Relaxed structures: Sc2ZrO

One point defect at a time was put into Sc2ZrO: O vacancy; Sc vacancy; Xe interstitial. The perfect cell has 36 atoms. Its lattice was held, and the atoms relaxed.

Sc2ZrO (Cmmm), relaxed in r2SCAN+rVV10:
{"group": "Cmmm", "cell": {"a": 4.828, "b": 9.09, "c": 3.18}, "sites": [["O", "2d", 0, 0, 0.5], ["Sc", "4i", 0, 0.161, 0], ["Zr", "2c", 0, 0.5, 0.5]]}

A neutral O vacancy in Sc2ZrO (Cmmm), 36-atom cell, relaxed in r2SCAN:
{"group": "Cmmm", "cell": {"a": 9.113, "b": 14.533, "c": 9.567}, "sites": [["O", "4j", 0, 0.3353, 0.5], ["O", "4k", 0, 0, 0.1662], ["O", "8n", 0, 0.3333, 0.1647], ["Sc", "4g", 0.1616, 0, 0], ["Sc", "8o", 0.1626, 0, 0.3339], ["Sc", "8p", 0.1606, 0.3326, 0], ["Sc", "16r", 0.1606, 0.3339, 0.3321], ["Zr", "2c", 0, 0.5, 0.5], ["Zr", "4j", 0, 0.174, 0.5], ["Zr", "4l", 0, 0.5, 0.1656], ["Zr", "8n", 0, 0.1645, 0.173]]}

A neutral O vacancy in Sc2ZrO (Cmmm), 36-atom cell, relaxed in PBEsol:
{"group": "Cmmm", "cell": {"a": 9.035, "b": 14.308, "c": 9.472}, "sites": [["O", "4j", 0, 0.3355, 0.5], ["O", "4k", 0, 0, 0.1666], ["O", "8n", 0, 0.3332, 0.1655], ["Sc", "4g", 0.1618, 0, 0], ["Sc", "8o", 0.1625, 0, 0.3343], ["Sc", "8p", 0.1609, 0.3327, 0], ["Sc", "16r", 0.1611, 0.3339, 0.3323], ["Zr", "2c", 0, 0.5, 0.5], ["Zr", "4j", 0, 0.1728, 0.5], ["Zr", "4l", 0, 0.5, 0.1655], ["Zr", "8n", 0, 0.1648, 0.1716]]}

A neutral O vacancy in Sc2ZrO (Cmmm), 36-atom cell, relaxed in r2SCAN+rVV10:
{"group": "Cmmm", "cell": {"a": 9.09, "b": 14.483, "c": 9.539}, "sites": [["O", "4j", 0, 0.3354, 0.5], ["O", "4k", 0, 0, 0.1662], ["O", "8n", 0, 0.3332, 0.1648], ["Sc", "4g", 0.162, 0, 0], ["Sc", "8o", 0.1627, 0, 0.334], ["Sc", "8p", 0.1609, 0.3326, 0], ["Sc", "16r", 0.161, 0.3339, 0.3321], ["Zr", "2c", 0, 0.5, 0.5], ["Zr", "4j", 0, 0.1738, 0.5], ["Zr", "4l", 0, 0.5, 0.1655], ["Zr", "8n", 0, 0.1646, 0.1727]]}

A neutral Sc vacancy in Sc2ZrO (Cmmm), 36-atom cell, relaxed in r2SCAN:
{"group": "Amm2", "cell": {"a": 9.567, "b": 14.533, "c": 9.113}, "sites": [["O", "2b", 0.5, 0, 0.3347], ["O", "4c", 0.1762, 0, 0.324], ["O", "4e", 0.5, 0.1667, 0.8339], ["O", "8f", 0.1628, 0.1649, 0.8332], ["Sc", "2a", 0, 0, 0.1905], ["Sc", "4c", 0.3252, 0, 0.4924], ["Sc", "4c", 0.3376, 0, 0.1672], ["Sc", "4d", 0, 0.1486, 0.6667], ["Sc", "4d", 0, 0.1722, 0.9979], ["Sc", "8f", 0.3335, 0.1665, 0.6757], ["Sc", "8f", 0.3338, 0.1698, 0.9937], ["Zr", "2b", 0.5, 0, 0.8395], ["Zr", "4c", 0.1694, 0, 0.8566], ["Zr", "4e", 0.5, 0.1672, 0.3311], ["Zr", "8f", 0.1679, 0.1668, 0.3227]]}

A neutral Sc vacancy in Sc2ZrO (Cmmm), 36-atom cell, relaxed in PBEsol:
{"group": "Amm2", "cell": {"a": 9.472, "b": 14.308, "c": 9.035}, "sites": [["O", "2b", 0.5, 0, 0.3358], ["O", "4c", 0.1747, 0, 0.3251], ["O", "4e", 0.5, 0.1669, 0.8337], ["O", "8f", 0.1627, 0.1654, 0.8333], ["Sc", "2a", 0, 0, 0.1899], ["Sc", "4c", 0.324, 0, 0.4943], ["Sc", "4c", 0.3373, 0, 0.1679], ["Sc", "4d", 0, 0.1477, 0.665], ["Sc", "4d", 0, 0.1718, 0.9978], ["Sc", "8f", 0.3332, 0.1674, 0.675], ["Sc", "8f", 0.3337, 0.169, 0.9935], ["Zr", "2b", 0.5, 0, 0.8369], ["Zr", "4c", 0.1708, 0, 0.8508], ["Zr", "4e", 0.5, 0.1664, 0.3328], ["Zr", "8f", 0.167, 0.1672, 0.3253]]}

A neutral Sc vacancy in Sc2ZrO (Cmmm), 36-atom cell, relaxed in r2SCAN+rVV10:
{"group": "Amm2", "cell": {"a": 9.539, "b": 14.483, "c": 9.09}, "sites": [["O", "2b", 0.5, 0, 0.335], ["O", "4c", 0.1758, 0, 0.3245], ["O", "4e", 0.5, 0.1668, 0.8339], ["O", "8f", 0.1627, 0.165, 0.8331], ["Sc", "2a", 0, 0, 0.1898], ["Sc", "4c", 0.325, 0, 0.4933], ["Sc", "4c", 0.3376, 0, 0.1673], ["Sc", "4d", 0, 0.148, 0.6657], ["Sc", "4d", 0, 0.1722, 0.998], ["Sc", "8f", 0.3334, 0.1667, 0.6753], ["Sc", "8f", 0.3338, 0.1697, 0.9938], ["Zr", "2b", 0.5, 0, 0.8388], ["Zr", "4c", 0.1697, 0, 0.8555], ["Zr", "4e", 0.5, 0.1669, 0.3316], ["Zr", "8f", 0.1677, 0.1667, 0.3234]]}

A neutral Xe interstitial in Sc2ZrO (Cmmm), 36-atom cell, relaxed in r2SCAN:
37
Lattice="7.2665 4.5565 0 -7.2665 4.5565 0 0 0 9.5675" pbc="T T T"
Sc -0.011 1.489 0.033
Sc -2.44 3.042 0.042
Sc 2.334 6.057 0.004
Sc 0.026 7.744 0.035
Sc 2.28 3.19 0.188
Sc -2.045 5.937 0.342
O 0.018 0.023 1.632
Zr -4.827 4.546 1.556
Zr 4.837 4.613 1.599
O -2.44 4.447 1.711
Zr -0.002 4.438 1.686
O 2.387 4.625 1.655
Sc 0.063 1.474 3.189
Sc -2.438 2.968 3.189
Sc 2.451 3.105 3.189
Sc -2.469 6.006 3.189
Sc 2.379 6.087 3.189
Sc -0.064 7.621 3.189
O 0.018 0.023 4.746
O -2.44 4.447 4.668
Zr -0.002 4.438 4.692
O 2.387 4.625 4.724
Zr -4.827 4.546 4.822
Zr 4.837 4.613 4.779
Sc -2.045 5.937 6.037
Sc 2.28 3.19 6.19
Sc -0.011 1.489 6.345
Sc -2.44 3.042 6.337
Sc 0.026 7.744 6.343
Sc 2.334 6.057 6.375
O -1.246 2.353 7.973
Zr -0.01 4.306 7.973
Zr -4.99 4.432 7.973
O 7.245 4.563 7.973
O 2.245 4.657 7.973
Zr 4.891 4.874 7.973
Xe -3.443 6.731 7.973

A neutral Xe interstitial in Sc2ZrO (Cmmm), 36-atom cell, relaxed in PBEsol:
37
Lattice="7.154 4.5177 0 -7.154 4.5177 0 0 0 9.4716" pbc="T T T"
Sc -0.011 1.475 0.033
Sc -2.408 3.016 0.044
Sc 2.297 6.012 0.009
Sc 0.019 7.677 0.033
Sc 2.243 3.166 0.183
Sc -2.002 5.884 0.344
Zr -4.757 4.509 1.545
O 0.011 0.024 1.616
O 2.359 4.597 1.641
Zr 4.759 4.564 1.589
O -2.4 4.395 1.692
Zr 0.003 4.41 1.681
Sc 0.065 1.463 3.157
Sc -2.397 2.931 3.157
Sc 2.416 3.081 3.157
Sc -2.436 5.951 3.157
Sc 2.346 6.049 3.157
Sc -0.065 7.554 3.157
O -2.4 4.395 4.622
Zr 0.003 4.41 4.633
O 0.011 0.024 4.699
O 2.359 4.597 4.673
Zr 4.759 4.564 4.726
Zr -4.757 4.509 4.769
Sc -2.002 5.884 5.97
Sc 2.243 3.166 6.131
Sc -0.011 1.475 6.281
Sc -2.408 3.016 6.271
Sc 2.297 6.012 6.305
Sc 0.019 7.677 6.282
O -1.229 2.334 7.893
Zr -0.013 4.275 7.893
Zr -4.914 4.382 7.893
O 7.122 4.525 7.893
O 2.236 4.623 7.893
Zr 4.799 4.83 7.893
Xe -3.384 6.664 7.893

A neutral Xe interstitial in Sc2ZrO (Cmmm), 36-atom cell, relaxed in r2SCAN+rVV10:
37
Lattice="7.2417 4.5448 0 -7.2417 4.5448 0 0 0 9.5391" pbc="T T T"
Sc -0.011 1.486 0.034
Sc -2.434 3.033 0.042
Sc 2.325 6.043 0.005
Sc 0.026 7.72 0.034
Sc 2.272 3.178 0.187
Sc -2.034 5.923 0.341
O 0.016 0.023 1.628
Zr -4.811 4.538 1.551
Zr 4.819 4.598 1.593
O -2.433 4.436 1.707
Zr -0.002 4.428 1.685
O 2.381 4.613 1.651
Sc 0.062 1.473 3.18
Sc -2.431 2.956 3.18
Sc 2.443 3.093 3.18
Sc -2.461 5.995 3.18
Sc 2.371 6.075 3.18
Sc -0.063 7.599 3.18
O 0.016 0.023 4.732
O -2.433 4.436 4.652
Zr -0.002 4.428 4.675
O 2.381 4.613 4.708
Zr -4.811 4.538 4.808
Zr 4.819 4.598 4.766
Sc -2.034 5.923 6.018
Sc 2.272 3.178 6.173
Sc -0.011 1.486 6.326
Sc -2.434 3.033 6.317
Sc 0.026 7.72 6.325
Sc 2.325 6.043 6.354
O -1.243 2.347 7.949
Zr -0.011 4.297 7.949
Zr -4.972 4.422 7.949
O 2.242 4.642 7.949
O 7.218 4.551 7.949
Zr 4.87 4.86 7.949
Xe -3.427 6.713 7.949
